Relaxed crystal structures

La2Pd21P6 (Fm-3m), relaxed in r2SCAN:
{"group": "Fm-3m", "cell": {"a": 12.199}, "sites": [["La", "8c", 0.25, 0.25, 0.25], ["Pd", "4a", 0, 0, 0], ["Pd", "32f", 0.3868, 0.3868, 0.3868], ["Pd", "48h", 0, 0.1721, 0.1721], ["P", "24e", 0.2595, 0, 0]]}

Y2Pd4P3 (I-4m2), relaxed in r2SCAN:
{"group": "I-4m2", "cell": {"a": 4.081, "c": 19.013}, "sites": [["Y", "4e", 0, 0, 0.1279], ["Pd", "4e", 0, 0, 0.3026], ["Pd", "4f", 0, 0.5, 0.0016], ["P", "2c", 0, 0.5, 0.25], ["P", "4e", 0, 0, 0.4245]]}

La4Pd5Cu2 (P2/m), relaxed in r2SCAN:
{"group": "P2/m", "cell": {"a": 7.229, "b": 4.025, "c": 8.387, "beta": 90.58}, "sites": [["La", "2m", 0.238, 0, 0.6236], ["La", "2m", 0.2624, 0, 0.1229], ["Pd", "1b", 0, 0.5, 0], ["Pd", "2n", 0.0613, 0.5, 0.337], ["Pd", "2n", 0.365, 0.5, 0.8687], ["Cu", "2n", 0.4179, 0.5, 0.3753]]}

La2Pd6Sb (C2/m), relaxed in r2SCAN:
{"group": "C2/m", "cell": {"a": 10.005, "b": 5.78, "c": 6.408, "beta": 103.15}, "sites": [["La", "4i", 0.3643, 0, 0.1833], ["Pd", "4i", 0.1215, 0, 0.6777], ["Pd", "8j", 0.1401, 0.2603, 0.3216], ["Sb", "2a", 0, 0, 0]]}

La2Pd6Sb (Fm-3m), relaxed in r2SCAN:
{"group": "Fm-3m", "cell": {"a": 9.045}, "sites": [["La", "8c", 0.25, 0.25, 0.25], ["Pd", "24e", 0.285, 0, 0], ["Sb", "4a", 0, 0, 0]]}

La2Pd6Sb (R-3m), relaxed in r2SCAN:
{"group": "R-3m", "cell": {"a": 5.822, "c": 18.571}, "sites": [["La", "6c", 0, 0, 0.2634], ["Pd", "18h", 0.1732, 0.8268, 0.1065], ["Sb", "3a", 0, 0, 0]]}

La2Pd2In (P4/mbm), relaxed in r2SCAN:
{"group": "P4/mbm", "cell": {"a": 7.924, "c": 3.959}, "sites": [["La", "4g", 0.1768, 0.6768, 0], ["Pd", "4h", 0.3725, 0.8725, 0.5], ["In", "2b", 0, 0, 0.5]]}

La3HfPd12 (P4/mmm), relaxed in r2SCAN:
{"group": "P4/mmm", "cell": {"a": 4.144, "c": 16.6}, "sites": [["La", "1a", 0, 0, 0], ["La", "2g", 0, 0, 0.2548], ["Hf", "1b", 0, 0, 0.5], ["Pd", "1c", 0.5, 0.5, 0], ["Pd", "1d", 0.5, 0.5, 0.5], ["Pd", "2h", 0.5, 0.5, 0.2583], ["Pd", "4i", 0, 0.5, 0.1286], ["Pd", "4i", 0, 0.5, 0.3877]]}

La3HfPd12 (Im-3m), relaxed in r2SCAN:
{"group": "Im-3m", "cell": {"a": 8.291}, "sites": [["Hf", "2a", 0, 0, 0], ["La", "6b", 0, 0.5, 0.5], ["Pd", "24h", 0, 0.2431, 0.2431]]}
